Relaxed structures from a DFT study of gaseous SnCl2(NMe2); name: dichloro(dimethylamido)tin

They can include metastable forms and fragments. An ion may have rearranged or come apart. Learned potentials proposed many of the starting structures.

The neutral form of SnCl2(NMe2) (2 C, 2 Cl, 6 H, 1 N and 1 Sn atoms, doublet), relaxed in ωB97X-D3(BJ):
12
pbc="F F F"
Sn -2.233 0.785 -0.318
Cl -2.684 -0.924 1.303
Cl -1.522 2.497 1.203
C 0.252 -1.383 -0.306
N -0.05 0.019 -0.299
C 1.082 0.896 -0.219
H -0.642 -1.967 -0.52
H 1.05 -1.61 -1.022
H 0.605 -1.669 0.695
H 1.866 0.593 -0.923
H 0.779 1.928 -0.389
H 1.498 0.834 0.796

The cation of SnCl2(NMe2) (2 C, 2 Cl, 6 H, 1 N and 1 Sn atoms, charge +1, singlet), relaxed in ωB97X-D3(BJ):
12
pbc="F F F"
Sn -1.255 1.032 0.921
Cl -3.139 0.123 1.693
Cl -0.903 3.205 1.272
C -0.168 -1.459 -0.272
N 0.028 -0.024 -0.026
C 1.28 0.544 -0.543
H -1.12 -1.801 0.139
H -0.164 -1.649 -1.348
H 0.64 -2.025 0.198
H 1.321 0.41 -1.627
H 1.349 1.61 -0.32
H 2.131 0.034 -0.085

The anion of SnCl2(NMe2) (2 C, 2 Cl, 6 H, 1 N and 1 Sn atoms, charge -1, singlet), relaxed in ωB97X-D3(BJ):
12
pbc="F F F"
Sn -2.07 0.524 0.087
Cl -2.838 -1.683 -0.705
Cl -1.687 -0.163 2.463
C 0.569 -1.032 -0.301
N -0.088 0.238 -0.505
C 0.782 1.331 -0.142
H -0.104 -1.849 -0.567
H 1.47 -1.111 -0.934
H 0.886 -1.183 0.746
H 1.672 1.369 -0.794
H 0.261 2.291 -0.249
H 1.147 1.268 0.901
